Relaxed crystal structures

Ta2WTe6 (C2/m), relaxed in r2SCAN+rVV10:
{"group": "C2/m", "cell": {"a": 15.021, "b": 3.659, "c": 9.513, "beta": 113.5}, "sites": [["Ta", "4i", 0.3653, 0, 0.7135], ["W", "2a", 0, 0, 0], ["Te", "4i", 0.0042, 0, 0.3028], ["Te", "4i", 0.2918, 0, 0.3794], ["Te", "4i", 0.3563, 0, 0.9853]]}

TaWO5 (C2/c), relaxed in r2SCAN+rVV10:
{"group": "C2/c", "cell": {"a": 8.377, "b": 6.28, "c": 7.032, "beta": 114.39}, "sites": [["Ta", "4e", 0, 0.4695, 0.25], ["W", "4a", 0, 0, 0], ["O", "4e", 0, 0.1454, 0.25], ["O", "8f", 0.0154, 0.3157, 0.9569], ["O", "8f", 0.2435, 0.0287, 0.6308]]}

TlTaWO6 (Ima2), relaxed in r2SCAN+rVV10:
{"group": "Ima2", "cell": {"a": 7.321, "b": 10.175, "c": 7.492}, "sites": [["Tl", "4b", 0.25, 0.1463, 0], ["Ta", "4a", 0, 0, 0.3953], ["W", "4b", 0.25, 0.7424, 0.1717], ["O", "4b", 0.25, 0.0683, 0.3773], ["O", "4b", 0.25, 0.6823, 0.3934], ["O", "8c", 0.0681, 0.6285, 0.7016], ["O", "8c", 0.0685, 0.6287, 0.0739]]}

NaTaWO6 (Imma), relaxed in r2SCAN+rVV10:
{"group": "Imma", "cell": {"a": 7.292, "b": 7.303, "c": 10.325}, "sites": [["Na", "4a", 0, 0, 0], ["Ta", "4c", 0.25, 0.25, 0.25], ["W", "4b", 0, 0, 0.5], ["O", "4e", 0, 0.25, 0.1776], ["O", "4e", 0, 0.25, 0.5555], ["O", "16j", 0.1859, 0.0608, 0.3784]]}

CsTaWO6 (Imma), relaxed in r2SCAN+rVV10:
{"group": "Imma", "cell": {"a": 7.293, "b": 7.355, "c": 10.373}, "sites": [["Cs", "4e", 0, 0.25, 0.6272], ["Ta", "4a", 0, 0, 0], ["W", "4c", 0.25, 0.25, 0.25], ["O", "4e", 0, 0.25, 0.3081], ["O", "4e", 0, 0.25, 0.9357], ["O", "16j", 0.1902, 0.0679, 0.1274]]}
